Relaxed structures from a DFT study of the etch step NF3(g) → F (on 2 Cu) + NF2 (on 3 Cu) (NF3 breaking its N-F bond) on bare Cu(100)

They can include metastable forms and reference structures, such as a clean host or a free molecule. Learned potentials proposed many of the starting structures, and made any amorphous part.

A slab (Cu64F3N), relaxed in r2SCAN+rVV10 with the first 32 atoms held:
68
Lattice="10.07 0 0 0 10.07 0 0 0 20" pbc="T T F"
Cu 1.259 1.259 6
Cu 3.776 1.259 6
Cu 6.294 1.259 6
Cu 8.811 1.259 6
Cu 1.259 3.776 6
Cu 3.776 3.776 6
Cu 6.294 3.776 6
Cu 8.811 3.776 6
Cu 1.259 6.294 6
Cu 3.776 6.294 6
Cu 6.294 6.294 6
Cu 8.811 6.294 6
Cu 1.259 8.811 6
Cu 3.776 8.811 6
Cu 6.294 8.811 6
Cu 8.811 8.811 6
Cu 0 0 7.78
Cu 2.518 0 7.78
Cu 5.035 0 7.78
Cu 7.552 0 7.78
Cu 0 2.518 7.78
Cu 2.518 2.518 7.78
Cu 5.035 2.518 7.78
Cu 7.552 2.518 7.78
Cu 0 5.035 7.78
Cu 2.518 5.035 7.78
Cu 5.035 5.035 7.78
Cu 7.552 5.035 7.78
Cu 0 7.552 7.78
Cu 2.518 7.552 7.78
Cu 5.035 7.552 7.78
Cu 7.552 7.552 7.78
Cu 1.26 1.26 9.578
Cu 3.775 1.262 9.577
Cu 6.29 1.259 9.571
Cu 8.816 1.26 9.572
Cu 1.26 3.772 9.578
Cu 3.774 3.775 9.577
Cu 6.292 3.775 9.571
Cu 8.814 3.775 9.572
Cu 1.259 6.289 9.571
Cu 3.778 6.291 9.572
Cu 6.302 6.302 9.591
Cu 8.804 6.302 9.591
Cu 1.262 8.813 9.571
Cu 3.777 8.816 9.572
Cu 6.303 8.803 9.59
Cu 8.805 8.803 9.591
Cu 5.037 0.001 11.309
Cu 7.553 0.023 11.302
Cu 2.518 2.518 11.317
Cu 5.038 2.518 11.312
Cu 7.552 2.517 11.31
Cu 10.067 2.518 11.313
Cu 2.518 5.038 11.312
Cu 5.035 5.035 11.308
Cu 7.551 5.012 11.302
Cu 10.068 5.034 11.309
Cu 0.025 7.552 11.302
Cu 2.519 7.553 11.31
Cu 5.013 7.553 11.303
Cu 0 10.068 11.308
Cu 2.519 10.067 11.312
Cu 7.556 7.553 11.391
N 7.512 7.55 13.688
F 8.126 6.483 14.311
F 6.254 7.534 14.261
F 8.1 8.63 14.314
